Relaxed point defects in Cu2CdSiS4 (Pmn21)

Each is one defect in a periodic cell, named by the atoms that it adds and removes. Nearby atoms may have rearranged, and its site needn't be the most stable one. Unless it was free, the lattice is the bulk crystal's, which may come from another functional.

One interstitial N atom (Cd8Cu16NS32Si8, charge -1), loosely relaxed in r2SCAN:
65
Lattice="7.611 6.4396 -6.2391 7.611 -6.4396 -6.2391 -7.611 6.4396 -6.2391" pbc="T T T"
S 7.588 4.599 -16.632
S 5.445 7.46 -16.494
Cu 5.637 5.306 -15.638
Si 3.82 8.518 -15.608
S 3.776 1.907 -13.532
S 11.516 1.945 -13.496
S 3.842 8.325 -13.475
S 5.891 5.401 -13.353
S 1.731 5.413 -13.284
S 7.527 2.316 -13.045
Cu 13.386 1.022 -12.539
Cu 1.865 1.125 -12.535
Cu 5.649 1.12 -12.494
Si 0.038 4.36 -12.485
Si 7.573 4.37 -12.533
Cu 1.919 7.586 -12.487
Cu 9.566 1.487 -12.367
Cd 3.82 4.201 -12.442
Cu 5.72 7.555 -12.43
S 7.597 -1.716 -10.369
S 7.587 4.629 -10.405
S 2.153 0.999 -10.268
S 0.044 4.459 -10.334
S 5.522 1.077 -10.215
S -2.069 7.497 -10.192
S 5.515 7.475 -10.167
S 2.126 7.552 -10.215
S 11.382 -2.33 -10.052
S 9.698 1.114 -10.139
S 3.871 -2.285 -9.963
S 3.763 4.121 -9.901
Cu 1.932 -1.162 -9.451
Si 3.803 2.035 -9.396
Cd -0.003 2.054 -9.364
Cd 7.581 2.319 -9.357
Cu -1.837 5.341 -9.365
Si 3.838 8.536 -9.382
Cu 9.543 -1.092 -9.339
Cu 5.707 -1.044 -9.305
Cu 5.676 5.309 -9.305
Cu 1.903 5.419 -9.338
Cd 0.024 8.726 -9.347
S 3.866 1.745 -7.28
S 1.75 -1.326 -7.18
S -5.95 5.405 -7.091
S -1.727 5.418 -7.082
S 1.687 5.921 -7.096
S 5.966 -1.011 -7.031
S 5.777 5.292 -7.032
S 7.614 -4.114 -6.913
S 0.143 1.738 -6.894
S 7.65 2.338 -6.833
N 0.828 3.28 -6.845
Cu 2.084 0.684 -6.272
Cd 3.074 3.923 -6.312
Cd -3.827 4.224 -6.255
Si 7.536 4.411 -6.295
Si 0.131 4.693 -6.303
Cd 3.905 -2.224 -6.166
Cu 5.803 1.147 -6.22
S 2.127 1.017 -4.006
S 3.839 -2.283 -3.649
Cd 0.029 2.338 -3.278
Si 3.811 2.068 -3.191
Cu 1.903 -1.121 -3.123

One interstitial N atom (Cd8Cu16NS32Si8, charge +1), loosely relaxed in r2SCAN:
65
Lattice="7.611 6.4396 -6.2391 7.611 -6.4396 -6.2391 -7.611 6.4396 -6.2391" pbc="T T T"
S 7.625 4.597 -16.635
S 5.596 7.523 -16.422
Cu 5.689 5.329 -15.672
Si 3.87 8.504 -15.638
S 3.808 1.876 -13.496
S 11.448 1.881 -13.497
S 3.883 8.347 -13.484
S 5.894 5.249 -13.395
S 1.715 5.458 -13.363
S 7.628 2.281 -13.062
Cu 1.855 1.179 -12.482
Cu 5.711 1.185 -12.456
Cu 9.548 1.185 -12.459
Cu 13.4 1.176 -12.483
Cd 3.723 4.178 -12.474
Si 7.623 4.33 -12.517
Cu 1.937 7.617 -12.512
Cu 5.548 7.235 -12.384
S 7.624 -1.727 -10.481
S 0.023 4.621 -10.442
S 7.626 4.595 -10.393
S 2.04 1.085 -10.183
S 5.479 1.057 -10.186
S 9.769 1.062 -10.188
S -2.051 7.517 -10.222
S 2.076 7.521 -10.23
S 5.443 7.427 -10.132
S 3.832 -2.311 -9.976
S 11.411 -2.314 -9.976
S 3.802 4.131 -9.944
Cu 1.945 -1.103 -9.426
Cu 5.703 -1.108 -9.388
Cu 9.544 -1.103 -9.393
Si 3.769 2.063 -9.4
Cd 7.623 2.247 -9.391
Cu -1.881 5.366 -9.416
Cu 1.929 5.369 -9.417
Si -3.739 8.51 -9.39
Si 3.763 8.513 -9.392
Cd 0.013 8.728 -9.367
Cu 5.701 5.28 -9.335
Cd 0.013 2.384 -9.235
S 3.758 1.913 -7.246
S 1.742 -1.184 -7.15
S 5.92 -0.984 -7.119
N 0.017 2.982 -7.063
S -5.902 5.433 -7.066
S 5.924 5.432 -7.075
S -1.722 5.53 -7.146
S 1.75 5.532 -7.147
S 7.626 -4.065 -6.957
S 7.617 2.334 -6.847
Si 0.015 4.582 -6.379
Si 7.626 -2.012 -6.332
Cu 5.688 1.171 -6.263
Cd -3.768 4.26 -6.274
Cd 3.793 4.262 -6.271
Si 7.621 4.4 -6.283
Cd 3.91 -2.257 -6.23
Cu 2.105 0.796 -6.137
S 0.018 1.688 -6.085
S 2.193 0.981 -3.888
S 3.845 -2.304 -3.7
Cd 0.013 2.343 -3.31
Cu 1.938 -1.166 -3.084

One interstitial N atom (Cd8Cu16NS32Si8, charge -2, atomic moments summing to 0.8 μB), loosely relaxed in r2SCAN:
65
Lattice="7.611 6.4396 -6.2391 7.611 -6.4396 -6.2391 -7.611 6.4396 -6.2391" pbc="T T T"
S 7.624 4.563 -16.561
S 5.632 7.577 -16.398
Si 3.88 8.531 -15.649
Cu 5.73 5.399 -15.54
S 3.79 1.828 -13.535
S 11.361 1.865 -13.518
S 3.857 8.377 -13.511
S 1.672 5.544 -13.438
S 5.814 5.306 -13.249
S 7.592 2.31 -13.061
Cu 5.792 7.518 -12.595
Cu 5.697 1.143 -12.461
Cu 9.468 1.12 -12.497
Cu 1.556 1.366 -12.452
Si 7.569 4.377 -12.492
Cu 1.949 7.609 -12.496
Si -0.002 10.867 -12.463
Cu 13.222 1.086 -12.428
Si 0.28 4.202 -12.36
Cd 3.454 4.084 -12.327
N 1.418 3.11 -11.624
S 7.636 -1.889 -10.441
S -0.138 5.058 -10.351
S 7.635 4.561 -10.349
S 5.476 7.37 -10.29
S 5.633 1.018 -10.165
S 9.794 1.067 -10.234
S -2.125 7.548 -10.197
S 2.143 7.452 -10.214
S 2.305 0.773 -10.085
S 11.442 -2.258 -9.954
S 3.896 -2.373 -9.946
S 3.867 4.048 -9.787
Cd 0.35 2.557 -9.681
Cu 9.534 -1.088 -9.43
Si 3.847 8.443 -9.416
Cd 0.034 8.626 -9.376
Cu 5.779 -1.143 -9.28
Si 3.885 1.944 -9.335
Cd 7.707 2.234 -9.332
Cu 1.891 5.225 -9.347
Cu 5.743 5.276 -9.311
Cu -2.085 5.38 -9.301
Cu 1.979 -1.309 -9.25
S 7.275 -4.171 -7.182
S 3.881 1.781 -7.195
S -1.723 5.422 -7.057
S 1.716 5.402 -7.072
S 1.693 -1.083 -7.017
S 6.043 -1.098 -7.033
S 0.021 2.341 -7.018
S 5.881 5.38 -7.027
S -5.943 5.527 -7.02
S 7.657 2.374 -6.798
Cd 3.938 -2.208 -6.3
Cu 1.864 1.128 -6.304
Cd 3.787 4.117 -6.253
Si -0.003 4.37 -6.33
Cu 5.817 1.022 -6.232
Cd -3.856 4.258 -6.241
S 2.148 1.054 -4.023
S 3.749 -2.29 -3.734
Cd -0.023 2.178 -3.369
Si 3.81 2.119 -3.151
Cu 1.9 -1.049 -3.063

One interstitial N atom (Cd8Cu16NS32Si8, atomic moments summing to 0.8 μB), loosely relaxed in r2SCAN:
65
Lattice="7.611 6.4396 -6.2391 7.611 -6.4396 -6.2391 -7.611 6.4396 -6.2391" pbc="T T T"
S 7.622 4.585 -16.624
S 5.603 7.519 -16.421
Cu 5.682 5.324 -15.671
Si 3.877 8.498 -15.629
S 3.781 1.892 -13.488
S 11.465 1.89 -13.486
S 3.882 8.343 -13.48
S 5.892 5.233 -13.388
S 1.717 5.461 -13.364
S 7.627 2.274 -13.032
Cu 1.829 1.172 -12.478
Cu 5.686 1.216 -12.451
Cu 13.418 1.166 -12.481
Cd 3.734 4.19 -12.463
Si 7.624 4.33 -12.511
Cu 1.934 7.613 -12.509
Cu 9.563 1.209 -12.445
Cu 5.55 7.238 -12.396
S 7.626 -1.723 -10.499
S 0.023 4.619 -10.459
S 7.627 4.605 -10.385
S 2.035 1.081 -10.181
S 5.479 1.065 -10.187
S 9.769 1.069 -10.182
S -2.045 7.53 -10.215
S 2.073 7.532 -10.223
S 5.423 7.405 -10.126
S 3.835 -2.316 -9.974
S 11.407 -2.323 -9.978
S 3.792 4.126 -9.931
Cu 1.945 -1.11 -9.426
Cu 5.708 -1.108 -9.395
Cu 9.543 -1.104 -9.397
Si 3.764 2.058 -9.39
Cd 7.622 2.257 -9.391
Cu -1.876 5.374 -9.417
Cu 1.923 5.378 -9.418
Si -3.751 8.498 -9.38
Si 3.775 8.503 -9.379
Cu 5.695 5.267 -9.316
Cd 0.014 8.721 -9.333
Cd 0.014 2.39 -9.228
S 3.765 1.906 -7.242
S 1.745 -1.205 -7.145
S 5.92 -0.982 -7.123
N 0.014 3.02 -7.102
S -5.896 5.422 -7.053
S 5.922 5.418 -7.057
S -1.721 5.571 -7.145
S 1.748 5.569 -7.147
S 7.623 -4.059 -6.995
S 7.622 2.332 -6.849
Si 0.014 4.59 -6.406
Si 7.626 -2.02 -6.349
Cu 5.704 1.166 -6.261
Cd -3.738 4.257 -6.277
Cd 3.763 4.259 -6.277
Si 7.624 4.392 -6.273
Cd 3.902 -2.251 -6.223
Cu 2.098 0.802 -6.162
S 0.016 1.692 -6.13
S 2.214 0.96 -3.889
S 3.856 -2.311 -3.689
Cd 0.014 2.312 -3.397
Cu 1.948 -1.177 -3.071

One interstitial Cl atom (Cd8ClCu16S32Si8, charge -1), loosely relaxed in r2SCAN:
65
Lattice="7.611 6.4396 -6.2391 7.611 -6.4396 -6.2391 -7.611 6.4396 -6.2391" pbc="T T T"
S 7.655 4.571 -16.566
S 5.544 7.524 -16.42
Cu 5.698 5.35 -15.648
S 3.82 1.968 -13.593
Cd 3.648 4.617 -13.564
S 11.397 1.834 -13.499
S 3.839 8.297 -13.504
S 5.985 5.493 -13.347
S 7.531 2.285 -13.087
Cu 1.948 1.11 -12.491
Cu 5.621 1.125 -12.451
Cu 9.452 1.165 -12.508
Si 7.584 4.334 -12.508
Si 0.194 4.421 -12.458
Cu 5.755 7.624 -12.452
Cu 1.91 7.664 -12.48
Si 0.025 10.903 -12.468
Cu 13.35 1.241 -12.445
Cl 2.327 3.985 -11.569
S 7.615 -1.87 -10.387
S 7.606 4.471 -10.372
S 9.762 1.046 -10.257
S -0.241 4.623 -10.308
S 2.178 1.015 -10.165
S 5.515 0.978 -10.16
S -2.088 7.426 -10.209
S 2.119 7.461 -10.231
S 5.523 7.478 -10.196
S 3.823 -2.336 -9.907
Cu 9.708 -1.18 -9.54
Si 11.431 2.066 -9.399
Cd 0.116 2.29 -9.419
Si 3.812 8.474 -9.382
Cd 0.004 8.654 -9.391
Cu 5.726 -1.175 -9.271
Cu 1.946 -1.106 -9.313
Cd 7.619 2.13 -9.326
Cu -2.095 5.325 -9.285
Cu 5.855 5.397 -9.317
Cu 1.573 5.481 -9.251
Si 3.872 1.989 -9.209
S 3.997 4.075 -9.234
S 8.889 -0.61 -7.487
S 3.803 1.528 -7.122
S 5.905 -1.163 -7.005
S 1.676 -1.101 -7.045
S -5.853 5.406 -7.049
S -1.774 5.408 -7.034
S 1.646 5.437 -7.014
S 5.997 5.541 -6.991
S 0.008 2.343 -6.864
S 7.654 -4.107 -6.818
S 7.579 2.408 -6.796
Cd 3.856 4.058 -6.583
Si -0.044 4.397 -6.27
Cd 3.81 -2.263 -6.23
Cu 5.821 1.006 -6.234
Cu 1.792 1.06 -6.195
Cd -3.823 4.156 -6.189
S 2.055 1.011 -3.947
S 3.881 4.044 -3.943
S 3.705 -2.32 -3.688
Si 3.814 1.99 -3.227
Cu 1.833 -1.112 -3.087
Cd -0.021 2.276 -3.087

One interstitial Cl atom (Cd8ClCu16S32Si8, charge +1), loosely relaxed in r2SCAN:
65
Lattice="7.611 6.4396 -6.2391 7.611 -6.4396 -6.2391 -7.611 6.4396 -6.2391" pbc="T T T"
S 7.6 4.595 -16.597
S 5.491 7.468 -16.427
Cu 5.681 5.31 -15.584
S 3.754 1.679 -13.51
S 11.386 1.824 -13.519
S 3.771 8.24 -13.495
S 6.043 5.424 -13.334
S 7.635 2.34 -13.066
Cu 5.753 1.035 -12.452
Cu 9.482 1.083 -12.504
Cu 13.316 1.179 -12.453
Si 7.752 4.441 -12.539
Cu 5.697 7.545 -12.475
Cu 1.803 7.865 -12.457
Cu 1.817 1.136 -12.432
Cl 2.726 4.949 -12.281
Cd 4.877 3.511 -12.166
S 7.568 -1.909 -10.406
S -0.034 4.603 -10.418
S 7.655 4.586 -10.393
S 2.101 1.047 -10.17
S 5.506 1.006 -10.154
S 9.697 1.036 -10.231
S -2.123 7.474 -10.185
S 2.048 7.493 -10.209
S 5.47 7.455 -10.217
S 3.772 -2.346 -9.986
S 11.391 -2.321 -9.867
S 3.911 4.086 -9.807
Cu 5.644 -1.172 -9.393
Cu 1.924 -1.118 -9.373
Cu 9.474 -1.142 -9.431
Si 11.397 2.033 -9.386
Cd -0.016 2.266 -9.396
Cd 7.622 2.267 -9.374
Cu -1.92 5.319 -9.357
Cu 1.919 5.321 -9.357
Si 3.771 8.478 -9.41
Cd -0.038 8.702 -9.379
Si 3.799 2.021 -9.308
Cu 5.773 5.359 -9.311
S 8.864 -0.777 -7.318
S 3.762 1.88 -7.186
S 1.823 -1.015 -7.093
S 5.722 -1.017 -7.11
S -5.947 5.424 -7.059
S -1.718 5.363 -7.088
S 1.689 5.371 -7.093
S 5.878 5.472 -7.039
S -0.027 2.285 -6.853
S 7.583 -4.077 -6.847
S 7.48 2.39 -6.842
Si 7.377 -2.039 -6.293
Cd -3.855 4.16 -6.287
Si -0.012 4.345 -6.3
Si 7.565 4.44 -6.253
Cd 3.759 -2.35 -6.188
Cu 1.855 1.121 -6.214
Cu 5.652 1.123 -6.203
Cd 3.807 4.224 -6.193
S 2.078 1.027 -3.948
S 3.797 -2.334 -3.669
Cd -0.041 2.205 -3.151
Cu 1.93 -1.118 -3.09
Si 3.78 2.024 -3.128

One interstitial Cl atom (Cd8ClCu16S32Si8, atomic moments summing to 0.9 μB), loosely relaxed in r2SCAN:
65
Lattice="7.611 6.4396 -6.2391 7.611 -6.4396 -6.2391 -7.611 6.4396 -6.2391" pbc="T T T"
S 7.648 4.616 -16.529
S 5.532 7.498 -16.419
Cu 5.713 5.348 -15.561
S 3.772 1.666 -13.502
S 11.425 1.751 -13.544
S 3.754 8.255 -13.483
S 5.996 5.409 -13.293
S 7.614 2.33 -13.074
Cu 9.477 1.1 -12.553
Cu 1.861 7.234 -12.604
Cu 13.398 1.229 -12.457
Si 7.692 4.412 -12.503
Cl 2.562 4.904 -12.46
Cu 5.697 7.564 -12.487
Cu 5.745 1.096 -12.426
Cu 1.814 1.186 -12.422
Si -0.019 10.878 -12.422
Cd 4.659 3.614 -12.128
S 7.598 -1.918 -10.496
S -0.016 4.707 -10.463
S 7.654 4.509 -10.35
S 9.749 1.086 -10.288
S 2.127 1.067 -10.151
S -2.107 7.488 -10.163
S 2.103 7.479 -10.237
S 5.521 7.455 -10.219
S 5.507 0.988 -10.129
S 3.861 -2.331 -9.951
S 11.439 -2.321 -9.88
S 3.954 4.077 -9.711
Cu 9.608 -1.097 -9.531
Cd 0.024 2.367 -9.486
Cu 2 -1.105 -9.352
Si 11.427 2.041 -9.373
Cu -1.907 5.319 -9.376
Cu 1.974 5.283 -9.423
Si 3.816 8.472 -9.423
Cd 0.008 8.686 -9.391
Si 3.827 2.023 -9.259
Cd 7.63 2.178 -9.26
Cu 5.832 5.381 -9.266
Cu 5.789 -1.163 -9.189
S 8.207 -0.467 -7.86
S 1.763 -1.043 -7.065
S 3.752 1.86 -7.138
S -1.724 5.385 -7.104
S 1.681 5.366 -7.136
S -5.932 5.438 -7
S 5.914 5.482 -6.985
S 7.629 -3.983 -6.862
S 5.501 -1.138 -6.908
S -0.029 2.274 -6.932
S 7.549 2.385 -6.715
Si 7.468 -1.874 -6.393
Si -0.028 4.328 -6.364
Cd -3.829 4.172 -6.264
Cu 1.826 1.102 -6.198
Cu 5.652 1.077 -6.194
Cd 3.803 4.231 -6.216
Cd 3.584 -2.495 -6.097
S 2.086 1.02 -3.932
S 3.789 -2.319 -3.601
Si 3.794 2.03 -3.118
Cd -0.009 2.255 -3.141
Cu 1.887 -1.108 -3.036

One interstitial B atom (BCd8Cu16S32Si8, charge +3), loosely relaxed in r2SCAN:
65
Lattice="7.611 6.4396 -6.2391 7.611 -6.4396 -6.2391 -7.611 6.4396 -6.2391" pbc="T T T"
S 7.597 4.636 -16.616
S 5.389 7.426 -16.492
Cu 5.685 5.326 -15.586
Cu 9.474 4.805 -15.476
S 11.411 1.827 -13.518
S 3.801 1.85 -13.508
S 3.791 8.297 -13.545
S 1.768 5.439 -13.4
S 6.014 5.498 -13.337
S 7.581 2.334 -13.078
Cd 3.935 4.26 -12.803
Cu 5.753 7.65 -12.553
Cu 5.716 1.131 -12.493
Cu 13.321 1.125 -12.488
Cu 1.856 1.187 -12.458
Cu 9.468 1.169 -12.512
Si 7.653 4.392 -12.516
Cu 1.895 7.579 -12.503
Si 0.035 10.85 -12.503
S 0.429 4.274 -10.516
B 1.934 3.196 -10.377
S 7.653 4.507 -10.37
S 7.642 -1.896 -10.331
S 5.458 7.492 -10.3
S 5.521 0.938 -10.233
S 9.592 0.98 -10.244
S 1.936 1.389 -10.15
S -2.072 7.377 -10.166
S 2.079 7.539 -10.237
S 3.579 3.997 -10.11
S 11.476 -2.376 -9.982
S 3.859 -2.316 -9.947
Cu 9.599 -1.175 -9.423
Si 3.92 1.93 -9.351
Si 11.273 1.96 -9.447
Si 3.805 8.493 -9.395
Cd -0.039 8.73 -9.375
Cu 5.746 -1.166 -9.293
Cd 7.577 2.209 -9.324
Cu 1.844 5.574 -9.212
Cu 6.178 5.701 -9.242
Cu -2.292 5.329 -9.134
Cd -1.035 2.773 -8.987
S 3.887 1.837 -7.253
S 1.759 -1.062 -7.085
S 5.933 5.418 -7.074
S 5.974 -1.034 -7.014
S -1.666 5.392 -7.008
S 1.737 5.423 -7.006
S -5.87 5.453 -7.043
S 7.594 -4.174 -6.945
S 0.097 2.332 -6.821
S 7.63 2.345 -6.809
Si 7.712 -2.114 -6.502
Cd 3.856 -2.292 -6.31
Cu 1.963 1.08 -6.29
Cd 3.847 4.195 -6.273
Cu 5.788 1.114 -6.187
Cd -3.821 4.167 -6.243
Si 0.053 4.374 -6.208
S 2.137 0.99 -4.013
S 3.749 -2.391 -3.772
Cd 0.008 2.16 -3.255
Si 3.822 2.002 -3.178
Cu 1.928 -1.111 -3.095

One interstitial B atom (BCd8Cu16S32Si8, charge +1), loosely relaxed in r2SCAN:
65
Lattice="7.611 6.4396 -6.2391 7.611 -6.4396 -6.2391 -7.611 6.4396 -6.2391" pbc="T T T"
S 7.641 4.668 -16.651
S 5.416 7.446 -16.536
Cu 5.697 5.305 -15.633
Cu 9.498 4.785 -15.484
S 11.411 1.844 -13.521
S 3.823 1.918 -13.545
S 1.879 5.453 -13.487
S 3.808 8.334 -13.544
S 6.032 5.448 -13.378
S 7.598 2.343 -13.094
Cu 1.835 1.134 -12.703
Si 0.35 4.207 -12.67
Cd 3.921 4.269 -12.576
Cu 5.677 7.554 -12.553
Cu 5.706 1.212 -12.458
Cu 9.486 1.178 -12.512
Cu 13.377 1.176 -12.537
Si 7.693 4.397 -12.52
Cu 1.899 7.561 -12.5
B 0.899 3.674 -10.813
S 1.775 1.911 -10.521
S 7.683 4.569 -10.392
S 7.617 -1.701 -10.342
S -2.054 7.499 -10.252
S 5.473 7.465 -10.261
S 5.287 1.037 -10.234
S 9.656 1.125 -10.243
S 2.061 7.435 -10.214
S 11.456 -2.326 -10.019
S 3.937 4.334 -9.985
S 3.887 -2.352 -9.934
Cu 9.621 -1.049 -9.501
Si 3.731 2.282 -9.472
S -0.147 4.243 -9.51
Si 11.374 2.089 -9.439
Cd 7.475 2.219 -9.422
Cu 1.883 5.145 -9.397
Si 3.792 8.44 -9.412
Cd 0.007 8.74 -9.399
Cu -2.028 5.438 -9.298
Cu 5.848 5.406 -9.349
Cu 5.73 -1.058 -9.206
Cd -0.29 1.671 -8.84
S 3.807 1.906 -7.366
S 7.593 -4.199 -7.189
S 1.818 -1.077 -7.09
S -5.829 5.393 -7.086
S 5.973 5.434 -7.09
S 1.755 5.45 -7.048
S -1.713 5.483 -6.989
S 6.151 -1.079 -6.933
S 7.634 2.338 -6.869
S 0.06 2.335 -6.474
Cd 4.008 -2.273 -6.282
Cu 2.01 1.07 -6.306
Cu 5.751 1.118 -6.305
Cd 3.87 4.214 -6.296
Si 7.67 4.403 -6.313
Cd -3.759 4.185 -6.229
Si 0.022 4.489 -6.225
S 2.182 1.006 -4.007
S 3.83 -2.29 -3.746
Cd 0.026 2.286 -3.453
Si 3.846 2.059 -3.198
Cu 1.966 -1.104 -3.121

One interstitial B atom (BCd8Cu16S32Si8, charge -1), relaxed in r2SCAN:
65
Lattice="7.611 6.4396 -6.2391 7.611 -6.4396 -6.2391 -7.611 6.4396 -6.2391" pbc="T T T"
S 7.64 4.617 -16.656
S 5.557 7.422 -16.446
Cu 5.707 5.287 -15.606
S 3.817 1.856 -13.502
S 11.469 1.855 -13.51
S 3.841 8.251 -13.541
S 5.938 5.338 -13.327
S 1.705 5.39 -13.317
S 7.644 2.269 -13.094
Cu 9.546 1.057 -12.551
Cu 1.919 1.078 -12.481
Cu 5.746 1.06 -12.542
Cu 13.368 1.085 -12.482
Cd 3.782 4.189 -12.517
Si 7.642 4.33 -12.519
Cu 5.727 7.488 -12.498
Cu 1.913 7.562 -12.515
B 0.026 4.31 -10.539
S 7.641 4.562 -10.384
S 7.638 -1.899 -10.345
S 9.734 1.035 -10.251
S -2.189 7.661 -10.256
S 2.244 7.694 -10.274
S 2.129 0.966 -10.207
S 5.56 1.035 -10.243
S 5.558 7.44 -10.216
S 3.806 4.062 -9.963
S 3.924 -2.253 -9.921
S 11.368 -2.257 -9.919
S 0.051 5.974 -9.926
Cu 1.967 -1.171 -9.367
Si 3.824 1.977 -9.433
Si 11.468 1.981 -9.432
Cd 7.649 2.232 -9.386
Cd 0.041 2.395 -9.358
Cu 5.696 5.28 -9.374
Si 3.918 8.55 -9.407
Cd 0.025 8.744 -9.409
Cu 5.776 -1.07 -9.333
Cu 9.505 -1.073 -9.34
Cu 1.766 4.689 -9.272
Cu -1.734 4.793 -9.303
S 3.827 1.804 -7.301
S 1.728 -1.095 -7.09
S 5.96 -1.056 -7.074
S -5.869 5.363 -7.108
S 5.922 5.365 -7.099
S -1.707 5.296 -7.018
S 1.761 5.286 -7.018
S 7.644 -4.214 -6.925
S 7.632 2.304 -6.856
S 0.019 2.233 -6.763
Cd 3.879 -2.255 -6.288
Si 7.64 -2.165 -6.263
Cu 1.931 1.061 -6.262
Cu 5.751 1.111 -6.262
Si 7.638 4.369 -6.304
Cd -3.825 4.104 -6.208
Cd 3.878 4.096 -6.208
Si 0.025 4.301 -6.227
S 2.109 1.004 -3.977
S 3.869 -2.376 -3.734
Si 3.753 2.107 -3.16
Cd 0.027 2.194 -3.183
Cu 1.979 -1.163 -3.145

One interstitial B atom (BCd8Cu16S32Si8, charge -3), loosely relaxed in r2SCAN:
65
Lattice="7.611 6.4396 -6.2391 7.611 -6.4396 -6.2391 -7.611 6.4396 -6.2391" pbc="T T T"
S 7.472 4.461 -16.636
S 5.588 7.535 -16.319
Si 3.866 8.533 -15.593
Cu 5.642 5.361 -15.539
S 3.798 1.821 -13.613
S 11.421 1.779 -13.467
S 3.818 8.521 -13.456
S 5.74 5.32 -13.259
S 1.646 5.462 -13.347
S 7.619 2.343 -13.092
Si 7.51 4.435 -12.587
Cu 5.691 1.231 -12.458
Cu 5.656 7.495 -12.538
Cu 1.952 7.607 -12.521
Cu 9.475 1.136 -12.442
Cu 1.743 1.544 -12.396
Cu 13.325 1.154 -12.34
Cd 2.941 3.761 -11.829
S 2.543 0.062 -10.834
S 7.687 4.574 -10.457
S 7.564 -1.755 -10.379
B 2.325 1.854 -10.394
S -0.047 4.733 -10.427
S 9.777 1.063 -10.168
S 5.571 1.203 -10.162
S -2.094 7.496 -10.231
S 2.172 7.454 -10.234
S 5.619 7.514 -10.226
S 11.396 -2.292 -10.006
S 3.852 -2.451 -9.854
S 4.081 4.47 -9.589
Cu 9.527 -1.123 -9.36
Cu 5.633 -0.98 -9.396
Cd 0.37 2.224 -9.412
Si 3.856 2.348 -9.366
Cd 7.675 2.292 -9.357
Cu 1.934 5.288 -9.386
Si 3.89 8.399 -9.371
Cd 0.065 8.614 -9.377
Cu 1.797 -1.426 -9.337
Cu -1.946 5.364 -9.33
Cu 6.036 5.516 -9.25
S -6.034 5.264 -7.355
S 1.627 -0.993 -7.15
S 3.815 1.889 -7.227
S 5.786 -0.977 -7.11
S 1.646 5.427 -7.075
S -1.712 5.493 -7.073
S 5.935 5.464 -6.982
S 7.446 -4.004 -6.914
S 7.592 2.279 -6.822
S -0.091 2.372 -6.808
Cd 3.706 -2.268 -6.355
Si 7.511 -1.928 -6.305
Cu 1.843 1.185 -6.322
Cd 3.795 4.225 -6.316
Si -0.054 4.418 -6.27
Si 7.614 4.355 -6.304
Cu 5.699 1.151 -6.243
Cd -3.908 4.56 -6.146
S 2.113 1.073 -4.04
S 3.882 -2.316 -3.807
Cu 2.019 -1.124 -3.339
Si 3.826 2.076 -3.189
Cd 0.073 2.343 -3.189

One interstitial B atom (BCd8Cu16S32Si8, charge -2, atomic moments summing to 0.6 μB), loosely relaxed in r2SCAN:
65
Lattice="7.611 6.4396 -6.2391 7.611 -6.4396 -6.2391 -7.611 6.4396 -6.2391" pbc="T T T"
S 7.643 4.575 -16.642
S 5.537 7.404 -16.465
Cu 5.705 5.275 -15.611
S 3.849 8.256 -13.557
S 3.815 1.872 -13.516
S 11.462 1.873 -13.516
S 5.926 5.323 -13.329
S 1.689 5.397 -13.306
S 7.634 2.264 -13.1
Cu 5.734 1.034 -12.567
Cu 9.534 1.031 -12.581
Cu 1.926 1.079 -12.49
Cu 13.36 1.087 -12.497
Cd 3.738 4.196 -12.494
Si 7.642 4.328 -12.535
Cu 5.712 7.467 -12.488
Cu 1.916 7.574 -12.542
Si 0.029 4.255 -12.422
B 0.021 4.271 -10.505
S 7.638 4.571 -10.401
S 7.645 -1.88 -10.341
S 9.73 1.048 -10.27
S 5.556 1.052 -10.261
S -2.232 7.703 -10.291
S 2.291 7.743 -10.311
S 2.139 0.952 -10.224
S 5.575 7.452 -10.201
S 3.818 4.082 -9.953
S 3.969 -2.215 -9.909
S 11.336 -2.226 -9.91
S 0.061 6.002 -9.925
Si 11.468 1.997 -9.451
Cu 1.978 -1.177 -9.376
Si 3.813 1.995 -9.45
Cd 7.645 2.241 -9.404
Cu 5.704 5.286 -9.37
Si 3.936 8.586 -9.416
Cd 0.025 8.655 -9.427
Cu 5.812 -1.027 -9.31
Cu 9.489 -1.037 -9.315
Cd 0.027 2.4 -9.31
Cu 1.73 4.619 -9.277
Cu -1.681 4.685 -9.298
S 3.816 1.805 -7.317
S 1.741 -1.11 -7.094
S 5.982 -1.041 -7.062
S -5.864 5.355 -7.097
S 5.925 5.358 -7.092
S -1.696 5.27 -7.036
S 1.761 5.256 -7.035
S 7.646 -4.218 -6.918
S 7.634 2.309 -6.869
S 0.013 2.216 -6.716
Cd 3.927 -2.242 -6.259
Cu 1.933 1.046 -6.26
Cu 5.745 1.131 -6.284
Si 7.642 4.366 -6.294
Cd -3.809 4.099 -6.195
Cd 3.877 4.086 -6.197
Si 0.03 4.295 -6.22
S 2.092 1.01 -3.97
S 3.854 -2.356 -3.717
Si 3.734 2.135 -3.176
Cd 0.029 2.223 -3.167
Cu 1.963 -1.16 -3.137
